Relaxed surfaces of CaGeF6 (Fm-3m)

Miller indices refer to the conventional cell with roughly a = 8.1 Å. A slab's termination, or an adsorbate's site, needn't be the most stable one. Unless it was free, the lattice is the bulk crystal's, which may come from another functional.

A (100) slab (3 Ca, 18 F and 3 Ge atoms), relaxed in r2SCAN+rVV10:
24
Lattice="5.697 0 0 0 5.697 0 0 0 26.6662" pbc="T T F"
F 0 0 7.525
Ge 0 0 9.257
F 1.285 1.285 9.315
F 4.412 1.285 9.315
F 1.285 4.412 9.315
F 4.412 4.412 9.315
Ca 2.848 2.848 9.369
F 0 0 11.069
F 2.848 2.848 11.542
Ca 0 0 13.333
F 1.581 1.581 13.333
F 4.116 1.581 13.333
Ge 2.848 2.848 13.333
F 1.581 4.116 13.333
F 4.116 4.116 13.333
F 2.848 2.848 15.124
F 0 0 15.597
Ca 2.848 2.848 17.297
Ge 0 0 17.41
F 1.285 1.285 17.351
F 4.412 1.285 17.351
F 1.285 4.412 17.351
F 4.412 4.412 17.351
F 0 0 19.141

A (100) slab (5 Ca, 30 F and 5 Ge atoms), relaxed in r2SCAN+rVV10 with the first 10 atoms held:
40
Lattice="5.697 0 0 0 5.697 0 0 0 34.723" pbc="T T F"
F 2.848 2.848 15.128
F 0 0 15.567
Ge 0 0 17.361
F 1.269 1.269 17.361
F 4.428 1.269 17.361
Ca 2.848 2.848 17.361
F 1.269 4.428 17.361
F 4.428 4.428 17.361
F 0 0 19.156
F 2.848 2.848 19.595
F 0 0 7.508
Ge 0 0 9.239
F 1.285 1.285 9.302
F 4.412 1.285 9.302
F 1.285 4.412 9.302
F 4.412 4.412 9.302
Ca 2.848 2.848 9.376
F 0 0 11.052
F 2.848 2.848 11.549
Ca 0 0 13.301
F 1.58 1.58 13.335
F 4.117 1.58 13.335
Ge 2.848 2.848 13.344
F 1.58 4.117 13.335
F 4.117 4.117 13.335
Ca 0 0 21.422
F 1.58 1.58 21.388
F 4.117 1.58 21.388
Ge 2.848 2.848 21.379
F 1.58 4.117 21.388
F 4.117 4.117 21.388
F 2.848 2.848 23.174
F 0 0 23.671
Ca 2.848 2.848 25.347
F 1.285 1.285 25.421
F 4.412 1.285 25.421
F 1.285 4.412 25.421
F 4.412 4.412 25.421
Ge 0 0 25.484
F 0 0 27.215
